Relaxed structures from a DFT study of these cases:
- the reaction Mg* + NMe3(g) → Mg(NMe3)* at a top Mg atom (originally bonded to 5 Cl) on MgCl2(10-14)
- the reaction Mg(NMe3)* + 2 Cl* → Mg vacancy + MgCl2(NMe3)(g) at a top Mg atom (originally bonded to 5 Cl) on MgCl2(10-14)
- the reaction Mg* + 2 Cl* → Mg vacancy + MgCl2(g) at a top Mg atom (originally bonded to 5 Cl) on MgCl2(10-14)
- the reaction Mg* + 2 Cl* + NMe3(g) → Mg vacancy + MgCl2(NMe3)(g) at a top Mg atom (originally bonded to 5 Cl) on MgCl2(10-14)
- the etch reaction MgCl2(s) + NMe3(g) → MgCl2(NMe3)(g) of bulk MgCl2 (R-3m)
- a top Mg atom (originally bonded to 5 Cl) carrying 1 NMe3 on MgCl2(10-14)

They can include metastable forms and reference structures, such as a clean host or a free molecule. Learned potentials proposed many of the starting structures, and made any amorphous part.

A slab (C3Cl48H9Mg24N), relaxed in r2SCAN+rVV10 with the first 18 atoms held:
85
Lattice="13.0282 0 0 -5.1109 11.9838 0 0 0 27.5" pbc="T T F"
Cl 9.892 1.832 6.002
Cl 6.869 3.83 6.003
Cl 3.846 5.826 6.003
Cl 0.823 7.823 6.002
Cl -2.2 9.82 6
Cl 7.805 11.818 6
Cl 5.068 1.102 6.438
Cl 2.045 3.099 6.439
Cl -0.978 5.096 6.438
Cl 9.027 7.093 6.437
Cl 6.004 9.091 6.437
Cl 2.981 11.088 6.437
Mg 7.574 1.609 6.532
Mg 4.551 3.606 6.533
Mg 1.528 5.603 6.533
Mg -1.496 7.6 6.531
Mg 8.51 9.597 6.531
Mg 5.486 11.595 6.531
Mg 4.965 0.94 8.918
Mg 1.928 2.926 8.918
Mg -1.089 4.928 8.925
Mg 8.914 6.918 8.917
Mg 5.896 8.932 8.917
Mg 2.878 10.933 8.926
Cl 2.514 0.506 8.963
Cl 7.437 1.395 8.961
Cl -0.53 2.506 8.982
Cl 4.404 3.386 8.957
Cl 9.491 4.492 8.982
Cl 1.382 5.381 8.957
Cl 6.457 6.508 8.962
Cl -1.643 7.379 8.956
Cl 3.443 8.509 8.972
Cl 8.366 9.376 8.955
Cl 0.427 10.501 8.972
Cl 5.345 11.385 8.961
Cl 4.899 0.84 11.439
Cl 1.875 2.83 11.425
Cl 6.939 3.965 11.418
Cl -1.142 4.849 11.444
Cl 3.916 5.961 11.437
Cl 8.846 6.832 11.424
Cl 0.907 7.95 11.449
Cl 5.83 8.832 11.438
Cl -2.103 9.937 11.437
Cl 2.813 10.833 11.445
Cl 7.903 11.935 11.418
Mg 2.449 0.414 11.475
Mg -0.602 2.409 11.499
Mg 9.43 4.389 11.499
Mg 6.398 6.412 11.475
Mg 3.38 8.419 11.485
Mg 0.368 10.408 11.485
Cl 10 1.994 11.677
Mg 6.783 3.73 13.821
Mg 7.748 11.699 13.821
Mg 3.768 5.725 13.851
Mg 0.762 7.731 13.866
Mg -2.262 9.709 13.851
Cl 2.351 0.21 13.965
Cl -0.512 2.237 13.974
Cl 9.237 4.403 13.974
Cl 6.249 6.242 13.965
Cl 3.257 8.231 13.976
Cl 0.244 10.222 13.976
Mg 9.968 1.944 14.346
Cl 7.548 1.558 14.389
Cl 4.467 3.502 14.385
Cl 1.454 5.511 14.437
Cl -1.552 7.497 14.436
Cl 8.447 9.479 14.385
Cl 5.45 11.55 14.388
H -0.918 3.599 16.223
H 10.629 4.566 16.232
N 10.332 2.491 16.522
H 12.013 1.241 16.736
H 8.512 3.526 16.745
C 11.136 3.721 16.693
H 10.465 0.468 17.117
H 8.429 1.798 17.124
C 11.039 1.388 17.201
C 9.041 2.694 17.207
H 11.276 3.926 17.762
H 11.19 1.632 18.261
H 9.207 2.927 18.266

A molecule (C3Cl2H9MgN), relaxed in r2SCAN+rVV10:
16
C3Cl2H9MgN
Mg -0.09 -0.26 -2.072
Cl -1.55 -1.903 -2.364
Cl 1.268 1.151 -3.098
N 0.021 0.031 0.045
C -1.335 0.347 0.532
C 0.95 1.112 0.424
C 0.466 -1.241 0.647
H -1.34 0.444 1.624
H -1.669 1.291 0.099
H -2.019 -0.446 0.234
H 0.98 1.224 1.515
H 1.948 0.884 0.054
H 0.628 2.047 -0.029
H 0.485 -1.164 1.74
H 1.471 -1.479 0.298
H -0.216 -2.037 0.351
